Relaxed structures: Al0.3125Ga0.6875As0.8125P0.1875/AlAs on GaAs(110)

Each layer is strained to the substrate's lattice, and an alloy is one quasirandom cell.

A superlattice of the two layers (Al42As58Ga22P6), relaxed in r2SCAN:
128
Lattice="7.9917 0 0 0 11.302 0 0 0 31.8791" pbc="T T T"
Al 0.004 0.003 0.98
Al 3.992 0.008 0.98
As 1.997 4.241 1.001
As 5.994 4.241 0.985
Ga 0.001 5.667 0.987
Ga 3.995 5.667 0.987
As 1.999 9.893 0.99
As 5.993 9.893 1.001
As 0.01 1.401 2.983
As 3.985 1.4 2.986
Ga 1.998 2.85 3.025
Ga 5.993 2.808 2.974
As 0.008 7.078 2.987
As 3.988 7.079 2.988
Ga 1.997 8.509 3.02
Ga 5.995 8.497 3.028
As 5.994 4.243 4.943
Ga 0.048 5.613 4.945
Ga 3.948 5.614 4.945
Ga 0.001 11.229 4.945
Al 3.996 11.228 4.945
P 1.998 4.24 4.951
P 1.998 9.893 4.953
P 5.994 9.895 4.951
As 0.012 1.403 6.907
As 3.984 1.402 6.901
Al 1.999 2.848 6.876
Ga 5.994 2.807 6.913
As 0.004 7.078 6.903
As 3.993 7.079 6.902
Ga 1.997 8.502 6.885
Al 5.996 8.499 6.874
Al 0.004 0.002 8.908
Al 3.991 0.009 8.908
As 1.997 4.241 8.905
As 5.994 4.241 8.906
Ga 0.003 5.67 8.906
Ga 3.992 5.67 8.906
As 1.999 9.895 8.908
As 5.992 9.89 8.906
As 0.01 1.404 10.907
As 3.985 1.403 10.912
Ga 5.993 2.81 10.899
Ga 1.998 2.853 10.936
As 0.006 7.076 10.909
As 3.989 7.077 10.909
Ga 1.997 8.506 10.934
Ga 5.995 8.497 10.939
P 1.998 4.241 12.866
As 5.994 4.243 12.872
Ga 0.048 5.616 12.869
Ga 3.949 5.616 12.869
P 1.998 9.894 12.866
P 5.994 9.895 12.862
Ga 0.001 11.229 12.868
Al 3.996 11.228 12.868
As 0.014 1.398 14.834
As 3.983 1.396 14.83
Al 2 2.844 14.789
Ga 5.994 2.799 14.837
As 0.005 7.077 14.833
As 3.992 7.079 14.832
Ga 1.997 8.504 14.798
Al 5.996 8.497 14.782
Al 0.001 0 16.839
Al 3.995 0.001 16.839
As 1.998 4.236 16.816
As 5.994 4.238 16.832
Al 0.002 5.655 16.832
Al 3.993 5.655 16.831
As 1.998 9.89 16.83
As 5.993 9.885 16.816
As 0 1.414 18.84
As 3.996 1.414 18.841
Al 1.998 2.829 18.829
Al 5.994 2.829 18.839
As 3.997 7.062 18.838
As 7.99 7.062 18.838
Al 1.998 8.475 18.831
Al 5.994 8.479 18.828
Al 0 0.001 20.842
Al 3.996 0.001 20.842
As 1.998 4.237 20.837
As 5.994 4.238 20.844
Al 0 5.653 20.842
Al 3.996 5.653 20.842
As 1.998 9.887 20.837
As 5.994 9.887 20.837
As 0 1.411 22.847
As 3.995 1.411 22.847
Al 1.998 2.827 22.845
Al 5.994 2.826 22.847
As 0 7.063 22.847
As 3.996 7.063 22.847
Al 1.998 8.478 22.845
Al 5.994 8.478 22.845
Al 0 0.001 24.851
Al 3.996 0.001 24.851
As 1.998 4.237 24.851
As 5.994 4.237 24.851
Al 0 5.653 24.851
Al 3.996 5.653 24.851
As 1.998 9.887 24.851
As 5.994 9.887 24.851
As 0 1.411 26.854
As 3.996 1.411 26.854
Al 1.998 2.827 26.857
Al 5.994 2.826 26.854
As 0 7.064 26.856
As 3.996 7.064 26.855
Al 1.998 8.479 26.857
Al 5.994 8.479 26.858
Al 0 0.003 28.859
Al 3.996 0.003 28.859
As 1.998 4.238 28.862
As 5.994 4.239 28.854
Al 0 5.652 28.858
Al 3.996 5.652 28.858
As 1.998 9.888 28.863
As 5.994 9.888 28.865
As 3.996 1.417 30.859
As 7.991 1.417 30.86
Al 1.998 2.832 30.87
Al 5.994 2.834 30.86
As 3.997 7.066 30.857
As 7.991 7.067 30.857
Al 1.998 8.477 30.871
Al 5.994 8.481 30.876
